Relaxed surfaces of In2La6B (Fm-3m)

Miller indices refer to the conventional cell with roughly a = 10.4 Å. A slab's termination, or an adsorbate's site, needn't be the most stable one. Unless it was free, the lattice is the bulk crystal's, which may come from another functional.

A (111) slab (2 B, 4 In and 12 La atoms, net moment 1.1 μB), relaxed in r2SCAN:
18
Lattice="7.3667 0 0 -3.6834 6.3798 0 0 0 24.6624" pbc="T T F"
La 0 2.131 7.775
La -1.838 5.314 7.775
La 1.838 5.314 7.775
In 3.683 2.127 8.047
B 0 0 9.291
In 0 4.253 10.748
La 1.823 1.052 10.796
La 5.544 1.052 10.796
La 3.683 4.275 10.796
In 0 0 13.914
La -1.823 3.201 13.867
La 1.823 3.201 13.867
La 0 6.358 13.867
B 0 4.253 15.372
In 3.683 2.127 16.616
La 0 2.123 16.887
La -1.845 5.318 16.887
La 1.845 5.318 16.887

A (110) slab (3 B, 6 In and 18 La atoms, net moment 5.1 μB), relaxed in r2SCAN:
27
Lattice="7.3667 0 0 0 10.4181 0 0 0 26.6682" pbc="T T F"
La 1.983 0 8.082
La 5.384 0 8.082
B 0 0 9.693
La 0 2.622 9.687
La 0 7.796 9.687
In 3.683 2.368 9.865
In 3.683 8.051 9.865
La 1.895 5.209 11.45
La 5.472 5.209 11.45
La 1.708 0 11.7
La 5.659 0 11.7
La 3.683 2.639 13.334
In 0 2.73 13.334
B 3.683 5.209 13.334
In 0 7.688 13.334
La 3.683 7.779 13.334
La 1.708 0 14.968
La 5.659 0 14.968
La 1.895 5.209 15.218
La 5.472 5.209 15.218
In 3.683 2.368 16.803
In 3.683 8.051 16.803
B 0 0 16.975
La 0 2.622 16.981
La 0 7.796 16.981
La 1.983 0 18.586
La 5.384 0 18.586

A (331) slab (5 B, 10 In and 30 La atoms, net moment 7 μB), relaxed in r2SCAN:
45
Lattice="7.3667 0 0 3.6834 16.0554 0 0 0 28.7641" pbc="T T F"
La 1.973 1.355 8.076
La 5.393 1.355 8.076
La 7.367 4.245 9.041
In 3.683 4.129 9.245
B 7.367 1.723 9.696
La 1.827 7.218 10.162
La 5.54 7.218 10.162
La 3.683 15.251 10.306
In 7.367 15.511 10.356
La 3.683 10.195 11.388
La 1.768 2.19 11.544
La 5.599 2.19 11.544
In 7.367 9.997 11.582
B 3.683 7.643 11.927
In 7.367 5.149 12.532
La 5.614 13.086 12.515
La 9.119 13.086 12.515
La 3.683 5.14 12.571
La 1.853 8.011 13.715
La 5.514 8.011 13.715
In 3.683 16.006 13.837
La 7.367 16.051 13.817
B 7.367 13.52 14.382
In 3.683 11.034 14.927
La 7.367 10.99 14.947
La 1.83 2.974 15.049
La 5.536 2.974 15.049
In 3.683 5.836 16.233
La 7.367 5.845 16.194
La 5.614 13.955 16.249
La 9.119 13.955 16.249
B 7.367 3.343 16.838
In 3.683 0.988 17.183
La 5.451 8.795 17.22
La 9.282 8.795 17.22
La 7.367 0.79 17.376
In 7.367 11.53 18.408
La 3.683 11.79 18.458
La 1.857 3.768 18.602
La 5.51 3.768 18.602
B 3.683 9.262 19.069
In 7.367 6.856 19.519
La 3.683 6.74 19.724
La 5.657 9.631 20.688
La 9.077 9.631 20.688

A (100) slab (2 B, 4 In and 12 La atoms, net moment 2 μB), relaxed in r2SCAN with the first 9 atoms held:
18
Lattice="7.3667 0 0 0 7.3667 0 0 0 23.4691" pbc="T T F"
La 0 0 10.409
In 3.683 0 10.425
In 0 3.683 10.425
La 3.683 3.683 10.44
La 1.853 1.853 13.029
La 5.514 1.853 13.029
B 3.683 3.683 13.029
La 1.853 5.514 13.029
La 5.514 5.514 13.029
B 0 0 7.918
La 1.82 1.82 7.947
La 5.546 1.82 7.947
La 1.82 5.547 7.947
La 5.547 5.546 7.947
In 3.683 0 15.258
In 0 3.683 15.258
La 3.683 3.683 15.644
La 0 0 15.84
